Tetragonal KAgH2F4 from first principles

KAgH2F4 was built from KTlH2Cl4 (I422; itself a constructed crystal) by replacing Cl by F, then replacing Tl by Ag.

Method
HSE06: hybrid DFT (our DFT code), gave the structure
r2SCAN: meta-GGA DFT (our DFT code), relaxed for itself
DD-r2SCANH+SOC: dielectric-dependent hybrid DFT (our DFT code), at the HSE06 geometry

Computing times, on virtual CPUs of a shared AMD EPYC server
Method | k-points | One run
HSE06 (our DFT code) | 7×7×7 | 93 s on 4 CPUs
r2SCAN (our DFT code) | 7×7×7 | 37 s on 1 CPU
mBEEF (VASP) | 7×7×7 | not given
mBJ (VASP) | 7×7×7 | not given
DD-r2SCANH+SOC (our DFT code) | 4×4×4 | 5.5 min on 2 CPUs
RPA@r2SCAN (VASP) | n/a | not given
HSE06+BSE (VASP) | 5×5×5 | not given
One run is the wall time to compute the 8-atom cell from scratch, at fixed geometry with those k-points, plus any analysis of its bands, orbitals and charges, which differs between methods. One run of DD-r2SCANH+SOC (our DFT code) leaves out the run for its permittivity. The time of a method with +BSE in its name includes its semilocal bands and screening, but not the run whose gap it borrows. The RPA's time for a cell covers about twenty starts of its program, on the primitive cell and several k-meshes, which count as one run.

A machine-learned potential finds that this structure, once disturbed, distorts and gains at least 8 meV per atom. DD-r2SCANH is a dielectric-dependent global hybrid on r2SCAN, whose share of exact exchange is 1/ε∞. By the cell's electronic permittivity in r2SCAN, 1/ε∞ is 45.2%.

Structure
Tetragonal, I422 (No. 97), with a = 5.552 Å, c = 6.596 Å
H 4d (0, 1/2, 1/4)
F 8j (0.144, 0.356, 1/4)
K 2a (0, 0, 0)
Ag 2b (0, 0, 1/2)

K has 8 F at 2.69 Å; Ag has 8 F at 2.69 Å.

Properties
Property | HSE06 | r2SCAN | DD-r2SCANH+SOC
Band gap (eV) | 4.95 | 3.33 | 8.15
Formation energy (eV/atom) | −1.867 | −1.917 | n/a
Volume per atom (Å³) | 12.71 | 12.04 | n/a
Harmonic-mean electron mass (m_e) | n/a | 0.563 | n/a
Highest TO phonon at Γ (cm⁻¹) | 1338 | 1314 | n/a

In HSE06 the gap is indirect. mBJ in the program VASP disagrees on the harmonic-mean electron mass, giving 0.754 m_e. LDA in the program Quantum ESPRESSO disagrees on the volume per atom, giving 11.06 Å³. Excitons were added by the Bethe-Salpeter equation (HSE06+BSE, in VASP), on PBEsol bands moved rigidly to the gap of HSE06. In tests, such excitons' binding energies lay up to 35% above those of published calculations. The ions are held still. In a polar crystal their screening weakens the real binding, at times severalfold if it is well under 1 eV. The equation's k-mesh and limited bands can put its refractive index 5% off, or 10% near the absorption edge. HSE06's gap is often 1 to 3 eV too narrow in a wide-gap crystal, and about 1 eV in a thin film, which puts the excitons too low by as much, and an index up to 15% too high. In HSE06+BSE, the lowest direct exciton's binding energy is 2.27 eV and the mean refractive index at 589 nm is 1.57. The binding energy counts from the smallest direct gap, and that exciton is dark or weak. The cohesive energies that follow leave out zero-point motion and spin-orbit coupling. Auxiliary-field quantum Monte Carlo (AFQMC, in our DFT code with VASP) gives a cohesive energy of 3.39 ± 0.08 eV/atom at the HSE06 geometry, while PBEsol gives 3.54, r2SCAN gives 3.39, Hartree-Fock gives 2.30 and the RPA on Hartree-Fock's orbitals gives 3.15.

Stability
At 0 K, HSE06 finds it unstable, with imaginary vibration at the zone centre (down to 55i cm⁻¹), though local-orbital vdW-DF2 in the program SIESTA finds no imaginary vibration at the zone centre. The RPA's numerical error is about 5 meV per atom in a crystal with a clear gap and 15 in one without, or at times three times that, so it doesn't resolve smaller differences. In RPA@r2SCAN (VASP), at the HSE06 geometry, this crystal's formation energy from the elements is −1.840 eV/atom.